Relaxed surfaces of Zn2NbAl (P3m1)

Miller indices refer to the conventional cell with roughly a = 5.0 Å, c = 8.2 Å. A slab's termination, or an adsorbate's site, needn't be the most stable one. Unless it was free, the lattice is the bulk crystal's, which may come from another functional.

A (0001) slab (3 Al, 3 Nb and 6 Zn atoms), relaxed in RPBE with the first 6 atoms held:
12
Lattice="5.2022 0 0 -2.6011 4.5052 0 0 0 21.4743" pbc="T T F"
Zn 1.336 0.771 6.165
Zn 3.866 0.771 6.165
Zn 2.601 2.963 6.165
Nb 0 3.003 7.744
Zn 0 0 8.104
Nb 2.601 1.502 8.799
Al 0 1.526 10.211
Al -1.279 3.742 10.211
Al 1.279 3.742 10.211
Nb 2.601 1.502 11.593
Zn 0 0 12.576
Zn 0 3.003 12.566

A (0001) slab (3 Al, 3 Nb and 6 Zn atoms), relaxed in RPBE with the first 6 atoms held:
12
Lattice="5.2022 0 0 -2.6011 4.5052 0 0 0 21.4743" pbc="T T F"
Zn 0 0 6.415
Zn 0 3.003 6.414
Nb 2.601 1.502 7.391
Al 0 1.537 8.776
Al -1.27 3.737 8.776
Al 1.27 3.737 8.776
Nb 2.601 1.502 10.166
Zn 0 0 10.823
Nb 0 3.003 11.323
Zn 1.331 0.769 12.802
Zn 3.871 0.769 12.802
Zn 2.601 2.968 12.802

A (0001) slab with CO added as an adsorbate (3 Al, 1 C, 3 Nb, 1 O and 6 Zn atoms), relaxed in RPBE with the first 6 atoms held:
14
Lattice="5.2022 0 0 -2.6011 4.5052 0 0 0 21.4743" pbc="T T F"
Zn 1.336 0.771 6.165
Zn 3.866 0.771 6.165
Zn 2.601 2.963 6.165
Nb 0 3.003 7.744
Zn 0 0 8.104
Nb 2.601 1.502 8.799
Al -0.011 1.519 10.217
Al -1.292 3.739 10.225
Al 1.276 3.744 10.227
Nb 2.518 1.469 11.795
Zn 0.073 3.016 12.542
Zn 0.149 0.078 12.575
C 3.002 1.689 13.86
O 3.15 1.754 15.019

A (0001) slab with CO added as an adsorbate (3 Al, 1 C, 3 Nb, 1 O and 6 Zn atoms), relaxed in RPBE with the first 6 atoms held:
14
Lattice="5.2022 0 0 -2.6011 4.5052 0 0 0 21.4743" pbc="T T F"
Zn 0 0 6.415
Zn 0 3.003 6.414
Nb 2.601 1.502 7.391
Al 0 1.537 8.776
Al -1.27 3.737 8.776
Al 1.27 3.737 8.776
Nb 2.6 1.502 10.134
Zn 5.201 0.001 10.787
Nb -0.001 3.004 11.566
Zn 1.336 0.773 12.716
Zn 3.863 0.773 12.717
Zn 2.601 2.961 12.716
C 0.001 3.004 13.683
O 0 3.004 14.869
